Relaxed structures: V4Ru8Ga3Si

A uniaxial stress strained V4Ru8Ga3Si along [010]. Positive strain is tensile. Indices refer to the conventional cell of the ordered crystal (Pmmm). On the tetragonal axes of the simpler crystal in which Si and Ga aren't told apart, [010] is of the type <100>. The atoms and the rest of the lattice relaxed, so that the only stress is the imposed one.

V4Ru8Ga3Si (Pmmm), -1% uniaxial strain along [010], relaxed in r2SCAN (VASP):
{"group": "Pmmm", "cell": {"a": 5.897, "b": 5.974, "c": 5.992}, "sites": [["Ga", "1c", 0, 0, 0.5], ["Ga", "1d", 0.5, 0, 0.5], ["Ga", "1e", 0, 0.5, 0], ["Ru", "8A", 0.25, 0.254, 0.2504], ["Si", "1g", 0, 0.5, 0.5], ["V", "1a", 0, 0, 0], ["V", "1b", 0.5, 0, 0], ["V", "1f", 0.5, 0.5, 0], ["V", "1h", 0.5, 0.5, 0.5]]}

V4Ru8Ga3Si (Pmmm), -1% uniaxial strain along [010], relaxed in PBEsol (GPAW):
{"group": "Pmmm", "cell": {"a": 5.882, "b": 5.947, "c": 5.971}, "sites": [["Ga", "1c", 0, 0, 0.5], ["Ga", "1d", 0.5, 0, 0.5], ["Ga", "1e", 0, 0.5, 0], ["Ru", "8A", 0.2496, 0.2537, 0.2506], ["Si", "1g", 0, 0.5, 0.5], ["V", "1a", 0, 0, 0], ["V", "1b", 0.5, 0, 0], ["V", "1f", 0.5, 0.5, 0], ["V", "1h", 0.5, 0.5, 0.5]]}

V4Ru8Ga3Si (Pmmm), -2% uniaxial strain along [010], relaxed in r2SCAN (VASP):
{"group": "Pmmm", "cell": {"a": 5.837, "b": 5.993, "c": 6.01}, "sites": [["Ga", "1c", 0, 0, 0.5], ["Ga", "1d", 0.5, 0, 0.5], ["Ga", "1e", 0, 0.5, 0], ["Ru", "8A", 0.2499, 0.2543, 0.2504], ["Si", "1g", 0, 0.5, 0.5], ["V", "1a", 0, 0, 0], ["V", "1b", 0.5, 0, 0], ["V", "1f", 0.5, 0.5, 0], ["V", "1h", 0.5, 0.5, 0.5]]}

V4Ru8Ga3Si (Pmmm), -2% uniaxial strain along [010], relaxed in PBEsol (GPAW):
{"group": "Pmmm", "cell": {"a": 5.822, "b": 5.966, "c": 5.99}, "sites": [["Ga", "1c", 0, 0, 0.5], ["Ga", "1d", 0.5, 0, 0.5], ["Ga", "1e", 0, 0.5, 0], ["Ru", "8A", 0.2495, 0.254, 0.2506], ["Si", "1g", 0, 0.5, 0.5], ["V", "1a", 0, 0, 0], ["V", "1b", 0.5, 0, 0], ["V", "1f", 0.5, 0.5, 0], ["V", "1h", 0.5, 0.5, 0.5]]}

V4Ru8Ga3Si (Pmmm), -3% uniaxial strain along [010], relaxed in r2SCAN (VASP):
{"group": "Pmmm", "cell": {"a": 5.778, "b": 6.011, "c": 6.029}, "sites": [["Ga", "1c", 0, 0, 0.5], ["Ga", "1d", 0.5, 0, 0.5], ["Ga", "1e", 0, 0.5, 0], ["Ru", "8A", 0.2497, 0.2546, 0.2504], ["Si", "1g", 0, 0.5, 0.5], ["V", "1a", 0, 0, 0], ["V", "1b", 0.5, 0, 0], ["V", "1f", 0.5, 0.5, 0], ["V", "1h", 0.5, 0.5, 0.5]]}

V4Ru8Ga3Si (Pmmm), -3% uniaxial strain along [010], relaxed in PBEsol (GPAW):
{"group": "Pmmm", "cell": {"a": 5.763, "b": 5.986, "c": 6.009}, "sites": [["Ga", "1c", 0, 0, 0.5], ["Ga", "1d", 0.5, 0, 0.5], ["Ga", "1e", 0, 0.5, 0], ["Ru", "8A", 0.2494, 0.2542, 0.2506], ["Si", "1g", 0, 0.5, 0.5], ["V", "1a", 0, 0, 0], ["V", "1b", 0.5, 0, 0], ["V", "1f", 0.5, 0.5, 0], ["V", "1h", 0.5, 0.5, 0.5]]}

V4Ru8Ga3Si (Pmmm), -3% uniaxial strain along [010], other dimensions held, relaxed in r2SCAN (VASP):
{"group": "Pmmm", "cell": {"a": 5.778, "b": 5.956, "c": 5.974}, "sites": [["Ga", "1c", 0, 0, 0.5], ["Ga", "1d", 0.5, 0, 0.5], ["Ga", "1e", 0, 0.5, 0], ["Ru", "8A", 0.2497, 0.2542, 0.2506], ["Si", "1g", 0, 0.5, 0.5], ["V", "1a", 0, 0, 0], ["V", "1b", 0.5, 0, 0], ["V", "1f", 0.5, 0.5, 0], ["V", "1h", 0.5, 0.5, 0.5]]}

V4Ru8Ga3Si (Pmmm), -3% uniaxial strain along [010], other dimensions held, relaxed in PBEsol (GPAW):
{"group": "Pmmm", "cell": {"a": 5.763, "b": 5.928, "c": 5.953}, "sites": [["Ga", "1c", 0, 0, 0.5], ["Ga", "1d", 0.5, 0, 0.5], ["Ga", "1e", 0, 0.5, 0], ["Ru", "8A", 0.2494, 0.2539, 0.2507], ["Si", "1g", 0, 0.5, 0.5], ["V", "1a", 0, 0, 0], ["V", "1b", 0.5, 0, 0], ["V", "1f", 0.5, 0.5, 0], ["V", "1h", 0.5, 0.5, 0.5]]}
